Relaxed structures from a DFT study of gaseous acnac; name: the neutral radical of the 4-methylamino-3-penten-2-onato ligand

They can include metastable forms and fragments. An ion may have rearranged or come apart. Learned potentials proposed many of the starting structures.

The neutral form of the molecule with SMILES C[N]C(C)=CC(C)=O (6 C, 10 H, 1 N and 1 O atoms, doublet), relaxed in ωB97X-D3(BJ):
18
pbc="F F F"
C -2.55 0.262 1.559
N -1.189 0.641 1.244
C -0.573 -0.005 0.285
C -1.216 -1.121 -0.504
C 0.765 0.445 0.055
C 1.747 -0.036 -0.926
C 3.091 0.669 -0.9
O 1.527 -0.941 -1.723
H -2.923 0.888 2.382
H -2.619 -0.797 1.866
H -3.22 0.391 0.69
H -0.535 -1.523 -1.26
H -2.129 -0.752 -0.998
H -1.522 -1.932 0.176
H 1.078 1.261 0.714
H 2.959 1.747 -1.088
H 3.556 0.566 0.093
H 3.75 0.238 -1.665

The cation of the molecule with SMILES C[N]C(C)=CC(C)=O (6 C, 10 H, 1 N and 1 O atoms, charge +1, singlet), relaxed in ωB97X-D3(BJ):
18
pbc="F F F"
C 1.847 1.394 -0.217
N 0.679 0.535 -0.097
C 0.419 -0.564 0.59
C 1.414 -1.218 1.487
C -0.912 -0.934 0.289
C -1.374 0.008 -0.593
C -2.661 0.217 -1.299
O -0.398 0.912 -0.83
H 1.592 2.405 0.128
H 2.637 0.971 0.413
H 2.175 1.417 -1.265
H 2.313 -1.511 0.925
H 0.973 -2.119 1.933
H 1.712 -0.537 2.299
H -1.452 -1.793 0.68
H -3.37 -0.571 -1.017
H -3.087 1.198 -1.036
H -2.506 0.19 -2.389

The anion of the molecule with SMILES C[N]C(C)=CC(C)=O (6 C, 10 H, 1 N and 1 O atoms, charge -1, singlet), relaxed in ωB97X-D3(BJ):
18
pbc="F F F"
C 2.263 -0.454 1.342
N 1.881 0.79 0.713
C 0.73 0.819 0.1
C 0.38 2.147 -0.54
C -0.199 -0.277 -0.009
C -1.453 -0.26 -0.668
C -2.251 -1.575 -0.639
O -1.999 0.693 -1.276
H 2.339 -1.298 0.623
H 1.549 -0.778 2.129
H 3.252 -0.337 1.82
H 1.203 2.854 -0.354
H -0.566 2.539 -0.136
H 0.209 2.028 -1.621
H 0.079 -1.222 0.46
H -1.744 -2.388 -0.095
H -3.232 -1.384 -0.172
H -2.442 -1.898 -1.676

The neutral form of the molecule with SMILES CC(=O)C=C(C)[N] (5 C, 7 H, 1 N and 1 O atoms, triplet), relaxed in ωB97X-D3(BJ):
14
pbc="F F F"
C 2.328 -0.677 -0.039
C 0.834 -0.524 -0.238
O 0.202 -1.271 -0.974
C 0.19 0.571 0.501
C -1.205 0.898 0.459
C -2.234 0.15 -0.365
N -1.585 1.896 1.179
H 2.555 -0.848 1.026
H 2.849 0.245 -0.341
H 2.696 -1.522 -0.635
H 0.814 1.2 1.142
H -3.223 0.605 -0.215
H -1.963 0.184 -1.429
H -2.258 -0.908 -0.071

The cation of the molecule with SMILES CC(=O)C=C(C)[N] (5 C, 7 H, 1 N and 1 O atoms, charge +1, doublet), relaxed in ωB97X-D3(BJ):
14
pbc="F F F"
C 2.22 0.002 -0.919
C 1.009 -0.018 -0.095
O -0.198 0.047 -0.667
C 0.773 -0.095 1.321
C -1.116 0.008 0.358
C -2.542 0.058 0.023
N -0.536 -0.077 1.55
H 3.12 -0.072 -0.295
H 2.25 0.935 -1.51
H 2.191 -0.831 -1.642
H 1.524 -0.161 2.112
H -2.753 0.962 -0.572
H -2.802 -0.811 -0.607
H -3.139 0.053 0.943

The anion of the molecule with SMILES CC(=O)C=C(C)[N] (5 C, 7 H, 1 N and 1 O atoms, charge -1, doublet), relaxed in ωB97X-D3(BJ):
14
pbc="F F F"
C 2.307 -0.631 -0.066
C 0.797 -0.424 -0.269
O 0.276 -1.084 -1.209
C 0.17 0.474 0.615
C -1.236 0.827 0.617
C -2.183 0.204 -0.404
N -1.764 1.651 1.439
H 2.726 -0.038 0.763
H 2.831 -0.366 -1
H 2.498 -1.701 0.122
H 0.782 0.963 1.378
H -3.203 0.588 -0.25
H -1.836 0.429 -1.423
H -2.165 -0.891 -0.312

The neutral form of the molecule with SMILES CN=C=CC(C)=O (5 C, 7 H, 1 N and 1 O atoms, singlet), relaxed in ωB97X-D3(BJ):
14
pbc="F F F"
C 2.928 -0.356 1.01
N 1.806 -1.024 0.374
C 0.844 -0.557 -0.167
C -0.271 -0.127 -0.762
C -1.477 0.124 0.053
C -2.709 0.555 -0.718
O -1.489 -0.006 1.265
H 3.859 -0.724 0.557
H 2.935 -0.632 2.074
H 2.873 0.74 0.914
H -0.27 0.027 -1.843
H -2.495 1.468 -1.297
H -2.996 -0.229 -1.437
H -3.538 0.74 -0.022

The cation of the molecule with SMILES CN=C=CC(C)=O (5 C, 7 H, 1 N and 1 O atoms, charge +1, doublet), relaxed in ωB97X-D3(BJ):
14
pbc="F F F"
C 3.078 -0.444 1.112
N 1.878 -0.24 0.359
C 0.903 -0.077 -0.221
C -0.317 0.122 -0.892
C -1.541 0.172 -0.034
C -2.86 0.382 -0.714
O -1.373 0.037 1.164
H 3.581 -1.341 0.724
H 2.797 -0.578 2.166
H 3.718 0.441 0.988
H -0.305 0.226 -1.982
H -2.85 1.327 -1.28
H -3.05 -0.434 -1.43
H -3.658 0.407 0.039

The anion of the molecule with SMILES CN=C=CC(C)=O (5 C, 7 H, 1 N and 1 O atoms, charge -1, doublet), relaxed in ωB97X-D3(BJ):
14
pbc="F F F"
C 2.618 0.256 1.099
N 1.287 -0.201 1.433
C 0.341 -0.221 0.598
C -0.941 -0.788 0.535
C -1.911 -0.495 -0.462
C -1.57 0.53 -1.549
O -3.048 -1.017 -0.519
H 3.003 0.938 1.881
H 2.658 0.789 0.128
H 3.326 -0.595 1.043
H -1.223 -1.538 1.29
H -1.715 0.059 -2.535
H -0.542 0.913 -1.467
H -2.282 1.369 -1.477

The neutral form of the molecule with SMILES C=NC(C)=CC(C)=O (6 C, 9 H, 1 N and 1 O atoms, singlet), relaxed in ωB97X-D3(BJ):
17
pbc="F F F"
C 2.547 -1.182 0.535
N 1.99 -0.139 0.978
C 0.871 0.4 0.323
C 1.071 1.803 -0.177
C -0.276 -0.317 0.251
C -1.538 0.183 -0.337
C -2.702 -0.79 -0.314
O -1.659 1.299 -0.815
H 2.212 -1.691 -0.386
H 3.402 -1.607 1.079
H 0.831 1.863 -1.248
H 2.109 2.12 -0.002
H 0.383 2.496 0.328
H -0.287 -1.32 0.687
H -2.945 -1.061 0.727
H -2.431 -1.721 -0.837
H -3.579 -0.336 -0.792

The cation of the molecule with SMILES C=NC(C)=CC(C)=O (6 C, 9 H, 1 N and 1 O atoms, charge +1, doublet), relaxed in ωB97X-D3(BJ):
17
pbc="F F F"
C 2.692 -0.414 0.119
N 1.626 0.159 -0.149
C 0.533 0.756 -0.428
C 0.59 2.078 -1.145
C -0.739 0.182 -0.068
C -0.908 -1.118 0.635
C -2.316 -1.555 0.931
O 0.082 -1.763 0.937
H 3.128 -1.127 -0.596
H 3.194 -0.22 1.079
H 0.035 1.998 -2.093
H 1.623 2.383 -1.35
H 0.096 2.844 -0.528
H -1.622 0.766 -0.346
H -2.891 -1.641 -0.006
H -2.821 -0.805 1.561
H -2.302 -2.523 1.447

The anion of the molecule with SMILES C=NC(C)=CC(C)=O (6 C, 9 H, 1 N and 1 O atoms, charge -1, doublet), relaxed in ωB97X-D3(BJ):
17
pbc="F F F"
C 2.755 0.865 1.269
N 1.815 -0.013 0.995
C 0.701 0.311 0.299
C 0.492 1.72 -0.199
C -0.243 -0.72 0.064
C -1.483 -0.664 -0.628
C -2.278 -1.975 -0.708
O -2.012 0.335 -1.187
H 2.729 1.923 0.963
H 3.628 0.529 1.843
H -0.461 1.792 -0.738
H 1.318 2.023 -0.871
H 0.492 2.436 0.644
H 0.044 -1.689 0.485
H -3.272 -1.822 -0.253
H -1.781 -2.821 -0.209
H -2.445 -2.231 -1.769
